Relaxed structures from a DFT study of an adlayer of atomic F on Cu(111)

They can include metastable forms and reference structures, such as a clean host or a free molecule. Learned potentials proposed many of the starting structures, and made any amorphous part.

A slab (Cu64F), relaxed in rev-vdW-DF2 with the first 32 atoms held:
65
Lattice="10.2041 0 0 -5.102 8.837 0 0 0 20" pbc="T T F"
Cu 1.276 0.736 6
Cu 3.826 0.736 6
Cu 6.378 0.736 6
Cu 8.929 0.736 6
Cu 0 2.946 6
Cu 2.551 2.946 6
Cu 5.102 2.946 6
Cu 7.653 2.946 6
Cu -1.276 5.155 6
Cu 1.275 5.155 6
Cu 3.826 5.155 6
Cu 6.378 5.155 6
Cu -2.551 7.364 6
Cu 0 7.364 6
Cu 2.551 7.364 6
Cu 5.102 7.364 6
Cu 0 0 8.083
Cu 2.551 0 8.083
Cu 5.102 0 8.083
Cu 7.653 0 8.083
Cu -1.276 2.209 8.083
Cu 1.275 2.209 8.083
Cu 3.826 2.209 8.083
Cu 6.378 2.209 8.083
Cu -2.551 4.418 8.083
Cu 0 4.418 8.083
Cu 2.551 4.418 8.083
Cu 5.102 4.418 8.083
Cu -3.827 6.628 8.083
Cu -1.276 6.628 8.083
Cu 1.276 6.628 8.083
Cu 3.826 6.628 8.083
Cu 7.631 1.492 10.134
Cu -1.301 3.695 10.134
Cu 1.252 3.695 10.139
Cu 3.808 3.697 10.143
Cu 6.359 3.695 10.134
Cu -0.023 5.903 10.138
Cu 2.528 5.906 10.146
Cu 5.082 5.903 10.142
Cu 1.256 8.118 10.138
Cu 3.805 8.117 10.138
Cu -0.008 1.48 10.164
Cu 2.53 1.479 10.165
Cu 5.065 1.48 10.166
Cu -2.575 5.923 10.166
Cu -3.841 8.119 10.165
Cu -1.303 8.119 10.164
Cu 1.189 0.79 12.238
Cu 3.862 0.794 12.238
Cu 6.371 0.753 12.198
Cu 8.884 0.756 12.2
Cu -0.037 2.979 12.2
Cu 2.526 3 12.178
Cu 5.088 2.98 12.198
Cu 7.627 2.964 12.201
Cu -1.291 5.157 12.198
Cu 1.25 5.172 12.207
Cu 3.797 5.175 12.208
Cu 6.343 5.155 12.198
Cu -2.581 7.31 12.237
Cu 0.008 7.362 12.175
Cu 2.526 7.383 12.207
Cu 5.045 7.363 12.178
F 2.538 0.014 13.643

A slab (Cu64F), relaxed in rev-vdW-DF2 with the first 32 atoms held:
65
Lattice="10.2041 0 0 -5.102 8.837 0 0 0 20" pbc="T T F"
Cu 1.276 0.736 6
Cu 3.826 0.736 6
Cu 6.378 0.736 6
Cu 8.929 0.736 6
Cu 0 2.946 6
Cu 2.551 2.946 6
Cu 5.102 2.946 6
Cu 7.653 2.946 6
Cu -1.276 5.155 6
Cu 1.275 5.155 6
Cu 3.826 5.155 6
Cu 6.378 5.155 6
Cu -2.551 7.364 6
Cu 0 7.364 6
Cu 2.551 7.364 6
Cu 5.102 7.364 6
Cu 0 0 8.083
Cu 2.551 0 8.083
Cu 5.102 0 8.083
Cu 7.653 0 8.083
Cu -1.276 2.209 8.083
Cu 1.275 2.209 8.083
Cu 3.826 2.209 8.083
Cu 6.378 2.209 8.083
Cu -2.551 4.418 8.083
Cu 0 4.418 8.083
Cu 2.551 4.418 8.083
Cu 5.102 4.418 8.083
Cu -3.827 6.628 8.083
Cu -1.276 6.628 8.083
Cu 1.276 6.628 8.083
Cu 3.826 6.628 8.083
Cu 2.523 1.49 10.136
Cu 5.073 1.49 10.137
Cu -1.303 3.701 10.146
Cu 1.248 3.698 10.14
Cu 3.798 3.698 10.136
Cu 6.348 3.698 10.139
Cu -2.577 5.906 10.146
Cu -0.03 5.906 10.146
Cu -1.304 8.119 10.139
Cu -0.038 1.483 10.163
Cu 7.636 1.482 10.162
Cu 2.524 5.92 10.163
Cu 5.072 5.92 10.161
Cu -3.865 8.113 10.161
Cu 1.26 8.111 10.162
Cu 3.798 8.117 10.172
Cu 1.273 0.775 12.183
Cu 3.792 0.757 12.203
Cu 6.312 0.775 12.183
Cu 8.902 0.81 12.247
Cu -0.029 2.981 12.201
Cu 2.519 2.965 12.203
Cu 5.067 2.966 12.203
Cu 7.612 2.979 12.202
Cu 3.792 5.139 12.183
Cu -1.31 5.175 12.21
Cu 1.231 5.163 12.201
Cu 6.354 5.164 12.203
Cu -2.57 7.381 12.203
Cu -0.049 7.384 12.202
Cu 2.474 7.351 12.247
Cu 5.112 7.359 12.241
F 3.779 8.129 13.687

A slab (Cu64F), relaxed in rev-vdW-DF2 with the first 32 atoms held:
65
Lattice="10.2041 0 0 -5.102 8.837 0 0 0 20" pbc="T T F"
Cu 1.276 0.736 6
Cu 3.826 0.736 6
Cu 6.378 0.736 6
Cu 8.929 0.736 6
Cu 0 2.946 6
Cu 2.551 2.946 6
Cu 5.102 2.946 6
Cu 7.653 2.946 6
Cu -1.276 5.155 6
Cu 1.275 5.155 6
Cu 3.826 5.155 6
Cu 6.378 5.155 6
Cu -2.551 7.364 6
Cu 0 7.364 6
Cu 2.551 7.364 6
Cu 5.102 7.364 6
Cu 0 0 8.083
Cu 2.551 0 8.083
Cu 5.102 0 8.083
Cu 7.653 0 8.083
Cu -1.276 2.209 8.083
Cu 1.275 2.209 8.083
Cu 3.826 2.209 8.083
Cu 6.378 2.209 8.083
Cu -2.551 4.418 8.083
Cu 0 4.418 8.083
Cu 2.551 4.418 8.083
Cu 5.102 4.418 8.083
Cu -3.827 6.628 8.083
Cu -1.276 6.628 8.083
Cu 1.276 6.628 8.083
Cu 3.826 6.628 8.083
Cu -0.022 1.487 10.139
Cu 2.533 1.487 10.146
Cu -1.301 3.694 10.14
Cu 1.253 3.697 10.137
Cu -2.572 5.905 10.142
Cu -0.021 5.903 10.136
Cu 2.526 5.903 10.135
Cu 5.079 5.905 10.142
Cu -3.85 8.113 10.146
Cu -1.294 8.116 10.149
Cu 3.805 8.111 10.142
Cu 5.084 1.489 10.171
Cu 7.621 1.483 10.16
Cu 3.821 3.686 10.169
Cu 6.348 3.689 10.161
Cu 1.252 8.132 10.17
Cu 3.761 0.727 12.19
Cu 8.922 0.745 12.191
Cu 1.241 0.754 12.207
Cu -0.025 2.961 12.202
Cu 2.497 2.967 12.193
Cu 7.662 2.985 12.182
Cu -1.3 5.172 12.203
Cu 1.246 5.17 12.201
Cu 3.789 5.186 12.199
Cu 6.356 5.194 12.191
Cu -2.585 7.377 12.207
Cu -0.038 7.352 12.191
Cu 2.534 7.365 12.198
Cu 5.076 7.381 12.207
Cu 6.368 0.699 12.253
Cu 5.048 3.011 12.259
F 5.653 1.818 13.761

A slab (Cu64F4), relaxed in rev-vdW-DF2 with the first 32 atoms held:
68
Lattice="10.2041 0 0 -5.102 8.837 0 0 0 20" pbc="T T F"
Cu 1.276 0.736 6
Cu 3.826 0.736 6
Cu 6.378 0.736 6
Cu 8.929 0.736 6
Cu 0 2.946 6
Cu 2.551 2.946 6
Cu 5.102 2.946 6
Cu 7.653 2.946 6
Cu -1.276 5.155 6
Cu 1.275 5.155 6
Cu 3.826 5.155 6
Cu 6.378 5.155 6
Cu -2.551 7.364 6
Cu 0 7.364 6
Cu 2.551 7.364 6
Cu 5.102 7.364 6
Cu 0 0 8.083
Cu 2.551 0 8.083
Cu 5.102 0 8.083
Cu 7.653 0 8.083
Cu -1.276 2.209 8.083
Cu 1.275 2.209 8.083
Cu 3.826 2.209 8.083
Cu 6.378 2.209 8.083
Cu -2.551 4.418 8.083
Cu 0 4.418 8.083
Cu 2.551 4.418 8.083
Cu 5.102 4.418 8.083
Cu -3.827 6.628 8.083
Cu -1.276 6.628 8.083
Cu 1.276 6.628 8.083
Cu 3.826 6.628 8.083
Cu -0.01 1.468 10.141
Cu 5.092 1.468 10.14
Cu -1.291 3.69 10.136
Cu 1.274 3.692 10.141
Cu 3.811 3.69 10.136
Cu 6.376 3.692 10.141
Cu -2.561 5.886 10.141
Cu 2.541 5.886 10.141
Cu -3.842 8.109 10.136
Cu -1.276 8.11 10.141
Cu 1.26 8.108 10.136
Cu 3.825 8.111 10.141
Cu 2.537 1.48 10.205
Cu 7.64 1.48 10.206
Cu -0.014 5.899 10.206
Cu 5.088 5.898 10.205
Cu -0.007 2.949 12.123
Cu 5.095 2.948 12.123
Cu -2.559 7.367 12.123
Cu 2.544 7.367 12.123
Cu 1.292 0.759 12.231
Cu 3.789 0.757 12.229
Cu 6.394 0.76 12.23
Cu 8.89 0.756 12.23
Cu 2.538 2.918 12.231
Cu 7.64 2.918 12.231
Cu -1.259 5.178 12.23
Cu 1.238 5.175 12.229
Cu 3.843 5.178 12.231
Cu 6.34 5.176 12.23
Cu -0.013 7.336 12.231
Cu 5.089 7.336 12.229
F -2.548 4.415 13.676
F 2.555 4.416 13.674
F -5.099 8.836 13.671
F 0.003 8.833 13.673

A slab (Cu64F4), relaxed in rev-vdW-DF2 with the first 32 atoms held:
68
Lattice="10.2041 0 0 -5.102 8.837 0 0 0 20" pbc="T T F"
Cu 1.276 0.736 6
Cu 3.826 0.736 6
Cu 6.378 0.736 6
Cu 8.929 0.736 6
Cu 0 2.946 6
Cu 2.551 2.946 6
Cu 5.102 2.946 6
Cu 7.653 2.946 6
Cu -1.276 5.155 6
Cu 1.275 5.155 6
Cu 3.826 5.155 6
Cu 6.378 5.155 6
Cu -2.551 7.364 6
Cu 0 7.364 6
Cu 2.551 7.364 6
Cu 5.102 7.364 6
Cu 0 0 8.083
Cu 2.551 0 8.083
Cu 5.102 0 8.083
Cu 7.653 0 8.083
Cu -1.276 2.209 8.083
Cu 1.275 2.209 8.083
Cu 3.826 2.209 8.083
Cu 6.378 2.209 8.083
Cu -2.551 4.418 8.083
Cu 0 4.418 8.083
Cu 2.551 4.418 8.083
Cu 5.102 4.418 8.083
Cu -3.827 6.628 8.083
Cu -1.276 6.628 8.083
Cu 1.276 6.628 8.083
Cu 3.826 6.628 8.083
Cu 0.017 1.47 10.144
Cu 2.544 1.466 10.138
Cu 7.638 1.483 10.139
Cu -1.3 3.671 10.148
Cu 1.261 3.706 10.145
Cu 0.004 5.897 10.137
Cu 5.082 1.473 10.162
Cu 3.835 3.688 10.167
Cu 6.371 3.688 10.167
Cu -2.57 5.908 10.167
Cu 2.547 5.894 10.168
Cu 5.097 5.893 10.152
Cu -3.835 8.105 10.169
Cu -1.274 8.095 10.165
Cu 1.269 8.115 10.166
Cu 3.818 8.09 10.166
Cu 6.379 0.712 12.196
Cu 1.22 0.784 12.237
Cu 3.834 0.763 12.196
Cu 8.939 0.757 12.16
Cu -0.01 2.948 12.188
Cu 2.523 2.956 12.16
Cu 5.039 2.961 12.216
Cu 7.705 2.975 12.238
Cu -1.277 5.137 12.159
Cu 1.255 5.092 12.235
Cu 3.798 5.126 12.214
Cu 6.402 5.151 12.213
Cu -2.544 7.312 12.218
Cu -0.033 7.363 12.199
Cu 2.587 7.416 12.213
Cu 5.094 7.402 12.215
F 6.365 2.204 13.636
F 1.318 6.628 13.634
F -2.545 8.81 13.639
F 5.079 5.911 13.665

A slab (Cu64F4), relaxed in rev-vdW-DF2 with the first 32 atoms held:
68
Lattice="10.2041 0 0 -5.102 8.837 0 0 0 20" pbc="T T F"
Cu 1.276 0.736 6
Cu 3.826 0.736 6
Cu 6.378 0.736 6
Cu 8.929 0.736 6
Cu 0 2.946 6
Cu 2.551 2.946 6
Cu 5.102 2.946 6
Cu 7.653 2.946 6
Cu -1.276 5.155 6
Cu 1.275 5.155 6
Cu 3.826 5.155 6
Cu 6.378 5.155 6
Cu -2.551 7.364 6
Cu 0 7.364 6
Cu 2.551 7.364 6
Cu 5.102 7.364 6
Cu 0 0 8.083
Cu 2.551 0 8.083
Cu 5.102 0 8.083
Cu 7.653 0 8.083
Cu -1.276 2.209 8.083
Cu 1.275 2.209 8.083
Cu 3.826 2.209 8.083
Cu 6.378 2.209 8.083
Cu -2.551 4.418 8.083
Cu 0 4.418 8.083
Cu 2.551 4.418 8.083
Cu 5.102 4.418 8.083
Cu -3.827 6.628 8.083
Cu -1.276 6.628 8.083
Cu 1.276 6.628 8.083
Cu 3.826 6.628 8.083
Cu 2.541 1.467 10.14
Cu 7.652 1.483 10.14
Cu -1.286 3.677 10.14
Cu 3.825 3.692 10.14
Cu -0.001 5.901 10.14
Cu 5.092 5.886 10.14
Cu -3.828 8.111 10.14
Cu 1.265 8.095 10.14
Cu 0.002 1.471 10.167
Cu 5.07 1.491 10.17
Cu 1.243 3.7 10.17
Cu 6.379 3.68 10.167
Cu -2.583 5.909 10.17
Cu 2.553 5.889 10.167
Cu -1.274 8.099 10.167
Cu 3.794 8.118 10.17
Cu 6.366 0.742 12.14
Cu 2.539 2.951 12.14
Cu -1.288 5.16 12.14
Cu 5.09 7.37 12.14
Cu 8.914 0.694 12.229
Cu 1.244 0.753 12.202
Cu 3.855 0.769 12.229
Cu 5.087 2.903 12.229
Cu 0.028 2.978 12.229
Cu 7.622 2.963 12.202
Cu 1.26 5.112 12.229
Cu 3.795 5.172 12.202
Cu 6.406 5.187 12.229
Cu -2.566 7.321 12.229
Cu -0.032 7.381 12.201
Cu 2.579 7.396 12.229
F 2.546 0.002 13.654
F 8.922 2.211 13.654
F 5.095 4.42 13.654
F 1.268 6.629 13.654

A slab (Cu64F4), relaxed in rev-vdW-DF2 with the first 32 atoms held:
68
Lattice="10.2041 0 0 -5.102 8.837 0 0 0 20" pbc="T T F"
Cu 1.276 0.736 6
Cu 3.826 0.736 6
Cu 6.378 0.736 6
Cu 8.929 0.736 6
Cu 0 2.946 6
Cu 2.551 2.946 6
Cu 5.102 2.946 6
Cu 7.653 2.946 6
Cu -1.276 5.155 6
Cu 1.275 5.155 6
Cu 3.826 5.155 6
Cu 6.378 5.155 6
Cu -2.551 7.364 6
Cu 0 7.364 6
Cu 2.551 7.364 6
Cu 5.102 7.364 6
Cu 0 0 8.083
Cu 2.551 0 8.083
Cu 5.102 0 8.083
Cu 7.653 0 8.083
Cu -1.276 2.209 8.083
Cu 1.275 2.209 8.083
Cu 3.826 2.209 8.083
Cu 6.378 2.209 8.083
Cu -2.551 4.418 8.083
Cu 0 4.418 8.083
Cu 2.551 4.418 8.083
Cu 5.102 4.418 8.083
Cu -3.827 6.628 8.083
Cu -1.276 6.628 8.083
Cu 1.276 6.628 8.083
Cu 3.826 6.628 8.083
Cu -1.28 3.688 10.138
Cu 1.259 3.692 10.14
Cu 3.824 3.688 10.113
Cu 6.369 3.693 10.112
Cu -0.001 1.481 10.185
Cu 2.528 1.462 10.163
Cu 5.087 1.468 10.168
Cu 7.648 1.465 10.165
Cu -2.55 5.902 10.182
Cu -0.012 5.896 10.175
Cu 2.525 5.901 10.174
Cu 5.094 5.919 10.152
Cu -3.837 8.113 10.167
Cu -1.278 8.103 10.165
Cu 1.27 8.111 10.15
Cu 3.816 8.106 10.161
Cu 2.581 2.974 12.141
Cu 3.861 0.81 12.218
Cu 6.369 0.799 12.24
Cu 8.863 0.795 12.213
Cu -0.016 2.934 12.198
Cu 5.099 2.979 12.186
Cu 7.606 2.965 12.16
Cu 3.834 5.134 12.184
Cu 6.352 5.134 12.193
Cu -1.338 5.153 12.233
Cu 1.328 5.155 12.225
Cu -2.565 7.301 12.22
Cu -0.013 7.347 12.186
Cu 2.562 7.34 12.207
Cu 5.083 7.285 12.225
Cu 1.286 0.8 12.263
F -2.305 8.708 13.644
F 4.979 8.774 13.613
F 0.027 4.428 13.651
F 1.232 8.09 13.653

A slab (Cu64F6), relaxed in rev-vdW-DF2 with the first 32 atoms held:
70
Lattice="10.2041 0 0 -5.102 8.837 0 0 0 20" pbc="T T F"
Cu 1.276 0.736 6
Cu 3.826 0.736 6
Cu 6.378 0.736 6
Cu 8.929 0.736 6
Cu 0 2.946 6
Cu 2.551 2.946 6
Cu 5.102 2.946 6
Cu 7.653 2.946 6
Cu -1.276 5.155 6
Cu 1.275 5.155 6
Cu 3.826 5.155 6
Cu 6.378 5.155 6
Cu -2.551 7.364 6
Cu 0 7.364 6
Cu 2.551 7.364 6
Cu 5.102 7.364 6
Cu 0 0 8.083
Cu 2.551 0 8.083
Cu 5.102 0 8.083
Cu 7.653 0 8.083
Cu -1.276 2.209 8.083
Cu 1.275 2.209 8.083
Cu 3.826 2.209 8.083
Cu 6.378 2.209 8.083
Cu -2.551 4.418 8.083
Cu 0 4.418 8.083
Cu 2.551 4.418 8.083
Cu 5.102 4.418 8.083
Cu -3.827 6.628 8.083
Cu -1.276 6.628 8.083
Cu 1.276 6.628 8.083
Cu 3.826 6.628 8.083
Cu 2.549 1.479 10.143
Cu 7.654 1.468 10.144
Cu 1.271 3.685 10.129
Cu 0.001 5.887 10.144
Cu 5.1 5.897 10.143
Cu 3.822 8.104 10.129
Cu 0 1.475 10.171
Cu 5.093 1.486 10.187
Cu -1.287 3.691 10.186
Cu 3.839 3.675 10.174
Cu 6.374 3.676 10.153
Cu -2.56 5.904 10.187
Cu 2.551 5.893 10.171
Cu -3.814 8.094 10.174
Cu -1.279 8.094 10.153
Cu 1.264 8.11 10.186
Cu 6.372 0.689 12.213
Cu 1.233 0.768 12.191
Cu 3.856 0.76 12.189
Cu 8.938 0.759 12.193
Cu -0.016 2.934 12.224
Cu 2.562 2.941 12.172
Cu 7.703 2.96 12.211
Cu -1.281 5.107 12.213
Cu 1.285 5.178 12.193
Cu 3.784 5.187 12.191
Cu 6.407 5.179 12.189
Cu 0.049 7.379 12.211
Cu 2.535 7.352 12.224
Cu 5.113 7.359 12.172
Cu 5.07 2.937 12.274
Cu -2.583 7.356 12.274
F 2.534 0.193 13.63
F 6.56 2.096 13.641
F 1.313 3.693 13.647
F 5.085 4.612 13.63
F -1.093 6.515 13.641
F 3.864 8.111 13.647

A slab (Cu64F6), relaxed in rev-vdW-DF2 with the first 32 atoms held:
70
Lattice="10.2041 0 0 -5.102 8.837 0 0 0 20" pbc="T T F"
Cu 1.276 0.736 6
Cu 3.826 0.736 6
Cu 6.378 0.736 6
Cu 8.929 0.736 6
Cu 0 2.946 6
Cu 2.551 2.946 6
Cu 5.102 2.946 6
Cu 7.653 2.946 6
Cu -1.276 5.155 6
Cu 1.275 5.155 6
Cu 3.826 5.155 6
Cu 6.378 5.155 6
Cu -2.551 7.364 6
Cu 0 7.364 6
Cu 2.551 7.364 6
Cu 5.102 7.364 6
Cu 0 0 8.083
Cu 2.551 0 8.083
Cu 5.102 0 8.083
Cu 7.653 0 8.083
Cu -1.276 2.209 8.083
Cu 1.275 2.209 8.083
Cu 3.826 2.209 8.083
Cu 6.378 2.209 8.083
Cu -2.551 4.418 8.083
Cu 0 4.418 8.083
Cu 2.551 4.418 8.083
Cu 5.102 4.418 8.083
Cu -3.827 6.628 8.083
Cu -1.276 6.628 8.083
Cu 1.276 6.628 8.083
Cu 3.826 6.628 8.083
Cu 2.541 1.469 10.13
Cu 7.655 1.476 10.147
Cu 1.283 3.674 10.143
Cu 6.375 3.682 10.131
Cu 5.107 5.89 10.146
Cu -1.28 8.109 10.142
Cu -0.009 1.475 10.189
Cu 5.104 1.47 10.174
Cu -1.278 3.697 10.176
Cu 3.821 3.69 10.175
Cu -2.541 5.887 10.173
Cu -0.006 5.888 10.152
Cu 2.54 5.907 10.186
Cu -3.833 8.099 10.186
Cu 1.282 8.091 10.185
Cu 3.817 8.096 10.153
Cu 1.251 0.723 12.237
Cu 3.843 0.741 12.19
Cu 6.328 0.767 12.209
Cu 8.966 0.766 12.216
Cu -0.003 2.9 12.21
Cu 5.095 2.94 12.211
Cu 7.668 2.94 12.178
Cu 2.569 2.958 12.199
Cu 3.825 5.098 12.209
Cu 1.314 5.16 12.189
Cu 6.383 5.172 12.18
Cu -2.597 7.386 12.206
Cu 0.023 7.396 12.187
Cu 5.141 7.384 12.213
Cu -1.295 5.145 12.255
Cu 2.515 7.348 12.274
F 7.641 0.185 13.638
F 6.403 3.705 13.646
F 0.18 4.309 13.637
F 3.987 6.516 13.634
F -1.281 6.804 13.628
F 2.561 1.472 13.656

A slab (Cu64F6), relaxed in rev-vdW-DF2 with the first 32 atoms held:
70
Lattice="10.2041 0 0 -5.102 8.837 0 0 0 20" pbc="T T F"
Cu 1.276 0.736 6
Cu 3.826 0.736 6
Cu 6.378 0.736 6
Cu 8.929 0.736 6
Cu 0 2.946 6
Cu 2.551 2.946 6
Cu 5.102 2.946 6
Cu 7.653 2.946 6
Cu -1.276 5.155 6
Cu 1.275 5.155 6
Cu 3.826 5.155 6
Cu 6.378 5.155 6
Cu -2.551 7.364 6
Cu 0 7.364 6
Cu 2.551 7.364 6
Cu 5.102 7.364 6
Cu 0 0 8.083
Cu 2.551 0 8.083
Cu 5.102 0 8.083
Cu 7.653 0 8.083
Cu -1.276 2.209 8.083
Cu 1.275 2.209 8.083
Cu 3.826 2.209 8.083
Cu 6.378 2.209 8.083
Cu -2.551 4.418 8.083
Cu 0 4.418 8.083
Cu 2.551 4.418 8.083
Cu 5.102 4.418 8.083
Cu -3.827 6.628 8.083
Cu -1.276 6.628 8.083
Cu 1.276 6.628 8.083
Cu 3.826 6.628 8.083
Cu 2.552 1.487 10.148
Cu 6.393 3.661 10.149
Cu -2.543 5.915 10.15
Cu 5.075 5.891 10.148
Cu 0.01 1.463 10.151
Cu 5.089 1.467 10.157
Cu 7.649 1.479 10.155
Cu -1.3 3.688 10.179
Cu 1.258 3.68 10.151
Cu 3.835 3.698 10.181
Cu 0.016 5.886 10.156
Cu 2.554 5.893 10.159
Cu -3.821 8.086 10.18
Cu -1.28 8.095 10.159
Cu 1.272 8.102 10.204
Cu 3.822 8.116 10.156
Cu 6.376 5.157 12.116
Cu 6.37 0.696 12.219
Cu 8.929 0.7 12.181
Cu 1.241 0.756 12.186
Cu 3.861 0.757 12.182
Cu 2.547 2.902 12.182
Cu 0.031 2.969 12.184
Cu 5.074 2.981 12.196
Cu -1.294 5.115 12.197
Cu 1.245 5.171 12.187
Cu 0.038 7.381 12.223
Cu 2.52 7.386 12.223
Cu 5.142 7.379 12.194
Cu 7.635 2.993 12.281
Cu 3.872 5.15 12.278
Cu -2.582 7.324 12.277
F 2.562 0.153 13.621
F -1.092 2.112 13.626
F 2.414 4.314 13.625
F 6.21 2.135 13.652
F -1.072 6.478 13.659
F 3.866 6.814 13.655

A slab (Cu64F6), relaxed in rev-vdW-DF2 with the first 32 atoms held:
70
Lattice="10.2041 0 0 -5.102 8.837 0 0 0 20" pbc="T T F"
Cu 1.276 0.736 6
Cu 3.826 0.736 6
Cu 6.378 0.736 6
Cu 8.929 0.736 6
Cu 0 2.946 6
Cu 2.551 2.946 6
Cu 5.102 2.946 6
Cu 7.653 2.946 6
Cu -1.276 5.155 6
Cu 1.275 5.155 6
Cu 3.826 5.155 6
Cu 6.378 5.155 6
Cu -2.551 7.364 6
Cu 0 7.364 6
Cu 2.551 7.364 6
Cu 5.102 7.364 6
Cu 0 0 8.083
Cu 2.551 0 8.083
Cu 5.102 0 8.083
Cu 7.653 0 8.083
Cu -1.276 2.209 8.083
Cu 1.275 2.209 8.083
Cu 3.826 2.209 8.083
Cu 6.378 2.209 8.083
Cu -2.551 4.418 8.083
Cu 0 4.418 8.083
Cu 2.551 4.418 8.083
Cu 5.102 4.418 8.083
Cu -3.827 6.628 8.083
Cu -1.276 6.628 8.083
Cu 1.276 6.628 8.083
Cu 3.826 6.628 8.083
Cu -1.271 3.678 10.146
Cu 1.275 3.684 10.13
Cu 3.825 3.679 10.146
Cu -1.264 8.098 10.143
Cu 1.275 8.111 10.13
Cu 3.818 8.099 10.141
Cu 0.01 1.465 10.173
Cu 2.537 1.466 10.176
Cu 5.096 1.479 10.187
Cu 7.652 1.48 10.183
Cu 6.377 3.693 10.152
Cu -2.57 5.892 10.185
Cu -0.009 5.892 10.174
Cu 2.555 5.891 10.173
Cu 5.115 5.89 10.184
Cu -3.825 8.107 10.152
Cu 3.865 0.762 12.207
Cu 6.378 0.764 12.233
Cu 8.887 0.764 12.201
Cu -0.01 2.931 12.179
Cu 2.564 2.935 12.175
Cu 5.096 2.899 12.213
Cu 7.657 2.901 12.21
Cu -1.226 5.184 12.207
Cu 1.278 5.162 12.208
Cu 3.776 5.182 12.207
Cu -2.535 7.327 12.187
Cu -0.001 7.341 12.197
Cu 2.556 7.348 12.189
Cu 5.087 7.328 12.185
Cu 1.276 0.757 12.256
Cu 6.375 5.192 12.274
F 1.267 3.647 13.646
F -2.369 4.334 13.633
F 4.938 4.34 13.637
F -2.362 8.733 13.636
F 4.95 8.756 13.627
F 1.281 8.089 13.654

A slab (Cu64F8), relaxed in rev-vdW-DF2 with the first 32 atoms held:
72
Lattice="10.2041 0 0 -5.102 8.837 0 0 0 20" pbc="T T F"
Cu 1.276 0.736 6
Cu 3.826 0.736 6
Cu 6.378 0.736 6
Cu 8.929 0.736 6
Cu 0 2.946 6
Cu 2.551 2.946 6
Cu 5.102 2.946 6
Cu 7.653 2.946 6
Cu -1.276 5.155 6
Cu 1.275 5.155 6
Cu 3.826 5.155 6
Cu 6.378 5.155 6
Cu -2.551 7.364 6
Cu 0 7.364 6
Cu 2.551 7.364 6
Cu 5.102 7.364 6
Cu 0 0 8.083
Cu 2.551 0 8.083
Cu 5.102 0 8.083
Cu 7.653 0 8.083
Cu -1.276 2.209 8.083
Cu 1.275 2.209 8.083
Cu 3.826 2.209 8.083
Cu 6.378 2.209 8.083
Cu -2.551 4.418 8.083
Cu 0 4.418 8.083
Cu 2.551 4.418 8.083
Cu 5.102 4.418 8.083
Cu -3.827 6.628 8.083
Cu -1.276 6.628 8.083
Cu 1.276 6.628 8.083
Cu 3.826 6.628 8.083
Cu 0.006 1.476 10.15
Cu 5.108 1.476 10.15
Cu 0.006 5.894 10.15
Cu 5.108 5.894 10.15
Cu 2.548 1.48 10.155
Cu 7.65 1.481 10.155
Cu -1.277 3.678 10.171
Cu 1.279 3.666 10.174
Cu 3.825 3.678 10.171
Cu 6.381 3.666 10.174
Cu -2.554 5.899 10.155
Cu 2.548 5.899 10.155
Cu -3.823 8.085 10.174
Cu -1.277 8.096 10.171
Cu 1.279 8.085 10.174
Cu 3.825 8.097 10.171
Cu 3.829 0.69 12.167
Cu 8.931 0.69 12.167
Cu 1.277 0.761 12.168
Cu 6.379 0.761 12.168
Cu 0.016 2.94 12.237
Cu 2.537 2.943 12.248
Cu 5.118 2.94 12.237
Cu 7.639 2.943 12.249
Cu -1.273 5.109 12.167
Cu 3.829 5.109 12.167
Cu 1.277 5.179 12.168
Cu 6.379 5.179 12.168
Cu -2.566 7.362 12.249
Cu 0.016 7.358 12.237
Cu 2.537 7.362 12.248
Cu 5.118 7.358 12.236
F 3.83 2.034 13.624
F 8.932 2.034 13.624
F -1.271 6.452 13.624
F 3.831 6.453 13.624
F 1.269 3.883 13.665
F 6.371 3.883 13.665
F -3.832 8.302 13.665
F 1.27 8.302 13.665

A slab (Cu64F8), relaxed in rev-vdW-DF2 with the first 32 atoms held:
72
Lattice="10.2041 0 0 -5.102 8.837 0 0 0 20" pbc="T T F"
Cu 1.276 0.736 6
Cu 3.826 0.736 6
Cu 6.378 0.736 6
Cu 8.929 0.736 6
Cu 0 2.946 6
Cu 2.551 2.946 6
Cu 5.102 2.946 6
Cu 7.653 2.946 6
Cu -1.276 5.155 6
Cu 1.275 5.155 6
Cu 3.826 5.155 6
Cu 6.378 5.155 6
Cu -2.551 7.364 6
Cu 0 7.364 6
Cu 2.551 7.364 6
Cu 5.102 7.364 6
Cu 0 0 8.083
Cu 2.551 0 8.083
Cu 5.102 0 8.083
Cu 7.653 0 8.083
Cu -1.276 2.209 8.083
Cu 1.275 2.209 8.083
Cu 3.826 2.209 8.083
Cu 6.378 2.209 8.083
Cu -2.551 4.418 8.083
Cu 0 4.418 8.083
Cu 2.551 4.418 8.083
Cu 5.102 4.418 8.083
Cu -3.827 6.628 8.083
Cu -1.276 6.628 8.083
Cu 1.276 6.628 8.083
Cu 3.826 6.628 8.083
Cu 0.005 5.897 10.148
Cu 5.113 5.88 10.134
Cu 0.008 1.475 10.156
Cu 2.56 1.48 10.169
Cu 5.092 1.469 10.18
Cu 7.641 1.483 10.156
Cu -1.275 3.677 10.166
Cu 1.28 3.665 10.173
Cu 3.823 3.684 10.172
Cu 6.386 3.665 10.168
Cu -2.552 5.906 10.156
Cu 2.548 5.904 10.157
Cu -3.82 8.089 10.168
Cu -1.273 8.109 10.187
Cu 1.274 8.087 10.18
Cu 3.813 8.106 10.155
Cu 1.219 0.75 12.168
Cu 8.928 0.684 12.172
Cu 6.372 0.759 12.183
Cu 0.016 2.949 12.241
Cu 7.649 2.932 12.249
Cu 2.536 2.952 12.248
Cu 5.146 2.972 12.215
Cu -1.271 5.104 12.159
Cu 3.828 5.126 12.172
Cu 1.283 5.183 12.169
Cu 6.371 5.188 12.17
Cu 0.023 7.36 12.238
Cu 2.546 7.359 12.25
Cu 5.123 7.373 12.174
Cu 3.842 0.702 12.262
Cu -2.585 7.315 12.258
F 8.964 2.02 13.634
F 3.908 2.244 13.622
F -1.184 6.41 13.626
F 3.986 6.51 13.62
F -2.807 8.812 13.622
F 1.274 3.892 13.668
F 6.502 3.919 13.671
F 1.337 8.285 13.674
